Relaxed structures: Fm-3m SnTe(110) on Pnma MoO3(100)

3 cells of SnTe(110) on 6 of MoO3(100), with [1-1-2] along [001]; the film is strained by +0.8% and +0.5% in the plane and −0.5% along its normal. The learned potential PET-MAD placed the film on the substrate, for up to three pairs of terminations. DFT then relaxed up to 6 Å on each side of the interface, with the rest of the substrate held and the rest of the film rigid, and the same atoms of each slab alone.

The strained slab of Fm-3m SnTe(110) alone (30 Sn and 30 Te atoms), relaxed in r2SCAN+rVV10:
60
Lattice="0 7.8029 0 -11.0606 0 0 0 0 33.6" pbc="T T F"
Te -2.783 0.021 6.791
Te -6.47 2.623 6.791
Te -10.157 5.223 6.791
Sn -8.148 0.249 6.934
Sn -0.774 2.85 6.934
Sn -4.461 5.451 6.934
Sn -4.569 1.395 8.797
Sn -8.256 3.996 8.797
Sn -0.883 6.597 8.797
Te -10.144 1.34 8.921
Te -2.771 3.941 8.921
Te -6.457 6.542 8.921
Te -2.773 0.034 11.268
Sn -8.179 0.194 11.319
Te -6.46 2.635 11.268
Sn -0.805 2.795 11.319
Te -10.147 5.236 11.268
Sn -4.492 5.396 11.319
Te -10.119 1.367 13.428
Sn -4.589 1.367 13.428
Sn -8.276 3.968 13.428
Te -2.746 3.968 13.428
Te -6.433 6.569 13.428
Sn -0.902 6.569 13.428
Sn -8.276 0.067 15.658
Te -2.746 0.067 15.658
Te -6.433 2.668 15.658
Sn -0.902 2.668 15.658
Te -10.119 5.269 15.658
Sn -4.589 5.269 15.658
Te -10.119 1.367 17.888
Sn -4.589 1.367 17.888
Sn -8.276 3.968 17.888
Te -2.746 3.968 17.888
Te -6.433 6.569 17.888
Sn -0.902 6.569 17.888
Sn -8.276 0.067 20.118
Te -2.746 0.067 20.118
Te -6.433 2.668 20.118
Sn -0.902 2.668 20.118
Te -10.119 5.269 20.118
Sn -4.589 5.269 20.118
Te -10.119 1.367 22.347
Sn -4.589 1.367 22.347
Sn -8.276 3.968 22.347
Te -2.746 3.968 22.347
Te -6.433 6.569 22.347
Sn -0.902 6.569 22.347
Te -2.78 0.018 24.718
Te -6.467 2.619 24.718
Te -10.154 5.22 24.718
Sn -8.281 0.064 24.777
Sn -0.907 2.664 24.777
Sn -4.594 5.265 24.777
Sn -4.483 1.512 26.718
Sn -8.17 4.113 26.718
Sn -0.796 6.714 26.718
Te -10.175 1.29 26.799
Te -2.802 3.891 26.799
Te -6.489 6.492 26.799
